Relaxed structures: Fd-3m Si(111) on P-3m1 La2O3(0001)

1 cell of Si(111) on 1 of La2O3(0001), with [01-1] along [11-20]; the film is strained by +2.2% and +2.2% in the plane and −0.9% along its normal. The learned potential PET-MAD placed the film on the substrate, for up to three pairs of terminations. DFT then relaxed up to 6 Å on each side of the interface, with the rest of the substrate held and the rest of the film rigid, and the same atoms of each slab alone.

The strained slab of Fd-3m Si(111) alone (HSi16), relaxed in r2SCAN+rVV10:
17
Lattice="3.9241 0 0 -1.9621 3.3984 0 0 0 38.4" pbc="T T F"
Si 1.953 1.127 7.307
Si -0.012 2.262 7.87
Si -0.019 2.266 10.254
Si 3.904 0.001 10.998
Si 1.945 3.397 13.364
Si 1.945 1.131 14.118
Si 1.945 1.131 16.472
Si -0.017 2.264 17.226
Si -0.017 2.264 19.579
Si 1.946 3.397 20.334
Si 1.945 3.397 22.687
Si 1.945 1.131 23.441
Si 1.947 1.137 25.792
Si -0.015 2.271 26.543
Si -0.016 2.275 28.895
Si 3.908 0.011 29.618
H 3.908 0.013 31.113
